Relaxed structures: Ag3Sn with Zn on 4 of 18 Ag sites and Sb on 1 of 6 Sn sites

The cell and atoms relaxed within their starting symmetry. The learned potential PET-MAD chose the sites of any additives.

The crystal (Ag14SbSn5Zn4), relaxed in r2SCAN:
24
Lattice="7.0926 -0.0986 0.1454 3.1618 6.9132 0.0843 0.7406 1.5993 9.1304" pbc="T T T"
Ag 4.506 5.012 0.363
Ag 2.281 3.117 0.591
Sn 6.455 2.784 1.191
Zn 4.109 0.973 1.291
Ag 1.344 0.644 1.835
Sn 9.3 5.616 2.208
Ag 6.386 5.475 2.539
Ag 4.172 3.498 2.827
Ag 8.436 3.122 3.513
Ag 6.239 1.262 3.731
Sn 3.254 1.018 4.162
Zn 4.126 6.132 4.319
Ag 8.468 5.752 5.002
Sb 6.145 3.925 5.214
Ag 3.168 3.682 5.578
Zn 0.966 1.887 5.856
Ag 5.293 1.388 6.504
Ag 6.248 6.461 6.804
Sn 3.322 6.255 7.141
Ag 8.116 4.306 7.56
Ag 5.249 3.978 8.047
Sn 2.949 2.17 8.137
Ag 7.048 1.801 8.755
Zn 8.037 6.882 8.984
